Relaxed structures from a DFT study of interstitial Au at the extrinsic stacking fault on (111) in Ge (Fd-3m)

They can include metastable forms, forms that only their symmetry keeps from distorting, and reference structures, such as a clean host or a free molecule. Many lattices were held, and may come from another functional. Learned potentials proposed many of the starting structures, and made any amorphous part.

A periodic cell with the fault and a point defect at one site (1 Au and 168 Ge atoms, charge +1), relaxed in r2SCAN:
169
Lattice="12.0491 -6.9566 0 0 13.9131 0 0 0 22.9983" pbc="T T T"
Ge 6.024 -3.478 2.432
Ge 10.03 -3.473 2.423
Ge 0.001 0.001 2.432
Ge 4.018 -0.001 2.431
Ge 8.035 0.006 2.429
Ge 2.008 3.481 2.431
Ge 6.027 3.48 2.429
Ge 10.041 3.479 2.432
Ge 0 6.956 2.431
Ge 4.023 6.956 2.429
Ge 8.033 6.957 2.432
Ge 2.007 10.424 2.423
Ge 8.03 -4.637 3.245
Ge 12.039 -4.629 3.23
Ge 6.031 -1.156 3.239
Ge 10.04 -1.157 3.242
Ge 4.019 2.321 3.238
Ge 8.033 2.323 3.25
Ge 2.014 5.802 3.239
Ge 6.029 5.796 3.25
Ge 10.042 5.798 3.242
Ge -0.001 9.273 3.245
Ge 4.018 9.274 3.243
Ge 2.01 12.741 3.231
Ge 12.014 -4.622 5.684
Ge 6.036 -1.155 5.693
Ge 10.035 -1.155 5.698
Ge 4.025 2.324 5.695
Ge 8.03 2.324 5.707
Ge 12.042 2.309 5.7
Ge 2.018 5.806 5.693
Ge 6.028 5.792 5.707
Ge 10.035 5.794 5.697
Ge 4.017 9.269 5.698
Ge 8.02 9.275 5.7
Ge 2.004 12.717 5.685
Ge 1.982 1.146 6.399
Ge 4.037 -2.322 6.504
Ge 8.036 -2.321 6.526
Ge 6.027 1.158 6.527
Ge 10.034 1.159 6.527
Ge 4.017 4.641 6.527
Ge 8.037 4.64 6.537
Ge 12.037 4.625 6.515
Ge 0.007 4.658 6.502
Ge 2.008 8.121 6.526
Ge 6.02 8.11 6.527
Ge 10.023 8.112 6.515
Ge 2.092 1.204 8.847
Ge 10.021 -5.773 8.992
Ge 4.152 -2.352 8.977
Ge 8.057 -2.318 9.006
Ge 6.054 1.182 9.005
Ge 10.034 1.166 9.006
Ge 4.05 4.651 9.005
Ge 8.07 4.659 9.02
Ge 0.041 4.773 8.976
Ge 2.021 8.137 9.006
Ge 6.026 8.106 9.006
Ge 0.011 11.567 8.991
Ge 11.968 -4.48 9.752
Ge 10.041 -1.141 9.84
Ge 4.045 2.335 9.817
Ge 8.049 2.341 9.841
Ge 12.043 2.301 9.83
Ge 6.052 5.799 9.841
Ge 4.033 9.266 9.84
Ge 8.013 9.28 9.83
Ge 2.104 12.609 9.751
Ge 6.082 -1.128 9.851
Ge 2.065 5.832 9.851
Ge 10.086 5.824 9.852
Au 1.001 0.581 11.064
Ge 6.039 -1.165 12.305
Ge 10.021 -1.152 12.294
Ge 3.967 2.291 12.282
Ge 8.002 2.314 12.293
Ge 11.99 2.283 12.283
Ge 2.011 5.814 12.304
Ge 6.005 5.772 12.294
Ge 10.009 5.779 12.317
Ge 7.971 9.242 12.284
Ge 4.013 9.255 12.294
Ge 11.949 -4.493 12.383
Ge 2.081 12.598 12.384
Ge 4.031 -0.026 13.142
Ge 8.027 0.008 13.129
Ge 12.032 -0.022 13.128
Ge 1.993 3.505 13.142
Ge 5.984 3.455 13.115
Ge 10.003 3.463 13.129
Ge 4.021 6.948 13.129
Ge 8 6.933 13.13
Ge 5.996 10.432 13.128
Ge 9.901 -3.447 13.158
Ge 1.965 10.3 13.157
Ge 11.965 6.906 13.285
Ge 10.017 -3.474 15.632
Ge 4.032 0.004 15.619
Ge 8.035 0.006 15.608
Ge 12.047 -0.005 15.608
Ge 2.018 3.491 15.619
Ge 6.018 3.475 15.597
Ge 10.038 3.475 15.607
Ge 4.022 6.957 15.608
Ge 8.028 6.957 15.608
Ge 1.999 10.414 15.631
Ge 6.018 10.437 15.608
Ge 0.023 0.014 15.734
Ge 2.04 -1.175 16.449
Ge 6.035 -1.159 16.434
Ge 10.038 -1.153 16.437
Ge 4.019 2.321 16.437
Ge 8.027 2.324 16.427
Ge 12.037 2.31 16.441
Ge 0.002 2.356 16.449
Ge 2.013 5.807 16.434
Ge 6.025 5.791 16.428
Ge 10.029 5.791 16.439
Ge 4.02 9.271 16.437
Ge 8.018 9.271 16.442
Ge 12.047 -4.625 18.903
Ge 6.027 -1.159 18.889
Ge 10.039 -1.157 18.892
Ge 4.015 2.319 18.892
Ge 8.028 2.321 18.885
Ge 12.043 2.315 18.895
Ge 2.009 5.8 18.889
Ge 6.024 5.794 18.885
Ge 10.038 5.796 18.896
Ge 4.017 9.274 18.892
Ge 8.026 9.273 18.895
Ge 2.017 12.746 18.903
Ge 10.039 -5.795 19.703
Ge 4.026 -2.323 19.712
Ge 8.032 -2.318 19.703
Ge 2.007 1.16 19.702
Ge 6.024 1.16 19.702
Ge 10.034 1.161 19.705
Ge 0 4.649 19.711
Ge 4.016 4.639 19.702
Ge 8.03 4.637 19.706
Ge 2.008 8.117 19.703
Ge 6.022 8.111 19.705
Ge 0 11.592 19.703
Ge 10.04 -5.797 22.159
Ge 4.019 -2.321 22.165
Ge 8.03 -2.316 22.158
Ge 2.008 1.16 22.159
Ge 6.024 1.16 22.158
Ge 10.039 1.161 22.16
Ge -0.001 4.642 22.165
Ge 4.016 4.638 22.158
Ge 8.032 4.638 22.161
Ge 2.009 8.113 22.158
Ge 6.024 8.114 22.16
Ge -0.001 11.594 22.159
Ge 6.027 -3.48 22.975
Ge 10.038 -3.475 22.968
Ge 0 0.001 22.973
Ge 4.017 0.001 22.973
Ge 8.033 0.003 22.973
Ge 2.008 3.48 22.973
Ge 6.025 3.479 22.972
Ge 10.041 3.479 22.974
Ge -0.001 6.96 22.975
Ge 4.018 6.956 22.973
Ge 8.033 6.957 22.974
Ge 2.009 10.432 22.968
